Relaxed structures: P4/nmm Ta2Se(001) on I4/mmm TaNi2(001)

4 cells of Ta2Se(001) on 5 of TaNi2(001), with [010] along [2-10]; the film is strained by +4.1% and +4.1% in the plane and −2.0% along its normal. The learned potential PET-MAD placed the film on the substrate, for up to three pairs of terminations. DFT then relaxed up to 6 Å on each side of the interface, with the rest of the substrate held and the rest of the film rigid, and the same atoms of each slab alone.

The interface (30 Ni, 16 Se and 47 Ta atoms), relaxed in r2SCAN+rVV10:
93
Lattice="3.1348 6.2696 0 -6.2696 3.1348 0 0 0 43.2" pbc="T T F"
Ni -1.573 1.565 7.178
Ni -4.708 4.7 7.178
Ni -1.573 4.7 7.178
Ni 1.562 4.7 7.178
Ni -1.573 7.835 7.178
Ta -3.139 3.131 8.404
Ta -0.004 3.131 8.404
Ta -3.139 6.266 8.404
Ta -0.004 6.266 8.404
Ta 3.13 6.266 8.404
Ni -1.57 1.569 9.757
Ni -4.704 4.704 9.757
Ni -1.57 4.704 9.757
Ni 1.565 4.704 9.757
Ni -1.57 7.838 9.757
Ni -0.002 0.001 11.022
Ni -3.137 3.136 11.022
Ni -0.002 3.136 11.022
Ni -3.137 6.27 11.022
Ni -0.002 6.27 11.022
Ta -1.567 1.567 12.328
Ta -4.702 4.702 12.328
Ta -1.567 4.702 12.328
Ta 1.567 4.702 12.328
Ta -1.567 7.837 12.328
Ni -3.139 6.291 13.65
Ni -3.133 3.133 13.68
Ni 0.009 3.144 13.678
Ni 0.003 6.265 13.653
Ni -3.117 9.389 13.653
Ni -1.544 1.567 14.926
Ni -1.582 4.705 14.934
Ni 1.554 4.729 14.936
Ni -1.528 7.814 14.929
Ni -4.691 4.707 14.954
Ta -6.195 3.116 16.166
Ta -3.094 3.118 16.235
Ta -0.02 3.154 16.217
Ta -3.17 6.296 16.158
Ta 0.013 6.273 16.197
Ni -1.388 1.424 17.425
Ni -1.735 4.836 17.473
Ni -1.585 7.699 17.54
Ni -4.683 4.775 17.613
Ni 1.628 4.838 17.554
Se -3.721 6.378 19.241
Se -5.299 3.138 19.256
Se -0.472 4.711 19.335
Se -2.265 1.727 19.427
Ta 0.186 2.4 20.43
Ta -2.952 4.041 20.421
Ta 1.786 5.574 20.413
Ta -1.407 7.099 20.431
Ta -5.283 3.21 22.032
Ta -3.741 6.336 22.027
Ta -2.156 1.639 22.083
Ta -0.591 4.765 22.052
Ta 0.194 2.42 23.535
Ta -2.941 3.988 23.535
Ta 1.761 5.555 23.535
Ta -1.374 7.122 23.535
Ta -2.157 1.637 25.124
Ta -5.292 3.204 25.124
Ta -0.59 4.771 25.124
Ta -3.725 6.339 25.124
Se 0.194 2.418 26.291
Se -2.94 3.985 26.291
Se 1.762 5.553 26.291
Se -1.373 7.12 26.291
Se -2.158 1.635 29.07
Se -5.293 3.202 29.07
Se -0.59 4.769 29.07
Se -3.725 6.337 29.07
Ta 0.195 2.421 30.236
Ta -2.94 3.988 30.236
Ta 1.762 5.556 30.236
Ta -1.373 7.123 30.236
Ta -2.157 1.637 31.825
Ta -5.292 3.205 31.825
Ta -0.589 4.772 31.825
Ta -3.724 6.34 31.825
Ta 0.194 2.42 33.303
Ta -2.94 3.988 33.303
Ta 1.762 5.555 33.303
Ta -1.373 7.123 33.303
Ta -2.162 1.633 34.877
Ta -5.297 3.2 34.877
Ta -0.595 4.767 34.877
Ta -3.729 6.335 34.877
Se 0.191 2.419 36.025
Se -2.943 3.986 36.025
Se 1.759 5.554 36.025
Se -1.376 7.121 36.025

The strained slab of P4/nmm Ta2Se(001) alone (16 Se and 32 Ta atoms), relaxed in r2SCAN+rVV10:
48
Lattice="3.1348 6.2696 0 -6.2696 3.1348 0 0 0 30.24" pbc="T T F"
Se -1.694 1.605 6.705
Se -4.829 3.173 6.705
Se -0.127 4.74 6.705
Se -3.262 6.308 6.705
Ta 0.656 2.389 7.931
Ta -2.478 3.957 7.931
Ta 2.224 5.524 7.931
Ta -0.911 7.092 7.931
Ta -1.693 1.605 9.489
Ta -4.828 3.172 9.489
Ta -0.126 4.739 9.489
Ta -3.26 6.307 9.489
Ta 0.658 2.388 10.976
Ta -2.476 3.955 10.976
Ta 2.226 5.523 10.976
Ta -0.909 7.09 10.976
Ta -1.693 1.605 12.565
Ta -4.827 3.172 12.565
Ta -0.125 4.739 12.565
Ta -3.26 6.307 12.565
Se 0.659 2.386 13.731
Se -2.476 3.953 13.731
Se 2.226 5.521 13.731
Se -0.908 7.088 13.731
Se -1.693 1.603 16.511
Se -4.828 3.17 16.511
Se -0.126 4.737 16.511
Se -3.261 6.305 16.511
Ta 0.659 2.389 17.677
Ta -2.475 3.956 17.677
Ta 2.227 5.524 17.677
Ta -0.908 7.091 17.677
Ta -1.692 1.605 19.265
Ta -4.827 3.173 19.265
Ta -0.125 4.74 19.265
Ta -3.26 6.308 19.265
Ta 0.659 2.388 20.744
Ta -2.476 3.956 20.744
Ta 2.226 5.523 20.744
Ta -0.908 7.09 20.744
Ta -1.697 1.6 22.318
Ta -4.832 3.168 22.318
Ta -0.13 4.735 22.318
Ta -3.265 6.303 22.318
Se 0.656 2.387 23.466
Se -2.479 3.954 23.466
Se 2.223 5.522 23.466
Se -0.911 7.089 23.466
